Relaxed structures from a DFT study of rutile TiO2 with 2 Sc for Ti and 1 O vacancy in 8 formula units; lowest arrangement found, (110) film at 0% biaxial strain

They can include metastable forms, forms that only their symmetry keeps from distorting, and reference structures, such as a clean host or a free molecule. Many lattices were held, and may come from another functional. Learned potentials proposed many of the starting structures, and made any amorphous part.

A crystal, started in the rutile structure (Sc2Ti6O15), relaxed in PBEsol while clamped as a (110) film:
{"group": "Imm2", "cell": {"a": 6.357, "b": 12.181, "c": 6.787}, "sites": [["O", "2a", 0, 0, 0.2917], ["O", "2a", 0, 0, 0.6756], ["O", "2b", 0, 0.5, 0.3129], ["O", "4d", 0, 0.2439, 0.2853], ["O", "4d", 0, 0.2464, 0.6591], ["O", "8e", 0.1961, 0.3862, 0.9802], ["O", "8e", 0.2069, 0.116, 0.9892], ["Sc", "4d", 0, 0.2505, 0.9671], ["Ti", "2a", 0, 0, 0.0188], ["Ti", "2b", 0, 0.5, 0.0457], ["Ti", "4d", 0, 0.1173, 0.4979], ["Ti", "4d", 0, 0.3536, 0.454]]}

A crystal, started in the rutile structure (Sc2Ti6O15), relaxed in r2SCAN+rVV10 while clamped as a (110) film:
{"group": "Imm2", "cell": {"a": 6.357, "b": 12.226, "c": 6.761}, "sites": [["O", "2a", 0, 0, 0.2908], ["O", "2a", 0, 0, 0.6769], ["O", "2b", 0, 0.5, 0.3114], ["O", "4d", 0, 0.2448, 0.286], ["O", "4d", 0, 0.2455, 0.6598], ["O", "8e", 0.1963, 0.3863, 0.9787], ["O", "8e", 0.2073, 0.116, 0.9904], ["Sc", "4d", 0, 0.2505, 0.9681], ["Ti", "2a", 0, 0, 0.0164], ["Ti", "2b", 0, 0.5, 0.0434], ["Ti", "4d", 0, 0.1173, 0.4969], ["Ti", "4d", 0, 0.3541, 0.4558]]}

A crystal, started in the rutile structure (Sc2Ti6O15), relaxed in LDA while clamped as a (110) film:
{"group": "Imm2", "cell": {"a": 6.312, "b": 12.099, "c": 6.689}, "sites": [["O", "2a", 0, 0, 0.2912], ["O", "2a", 0, 0, 0.6792], ["O", "2b", 0, 0.5, 0.315], ["O", "4d", 0, 0.2426, 0.2851], ["O", "4d", 0, 0.2463, 0.6601], ["O", "8e", 0.1962, 0.3863, 0.9805], ["O", "8e", 0.2071, 0.1162, 0.9886], ["Sc", "4d", 0, 0.2506, 0.9682], ["Ti", "2a", 0, 0, 0.0126], ["Ti", "2b", 0, 0.5, 0.0455], ["Ti", "4d", 0, 0.1172, 0.4963], ["Ti", "4d", 0, 0.3535, 0.4547]]}
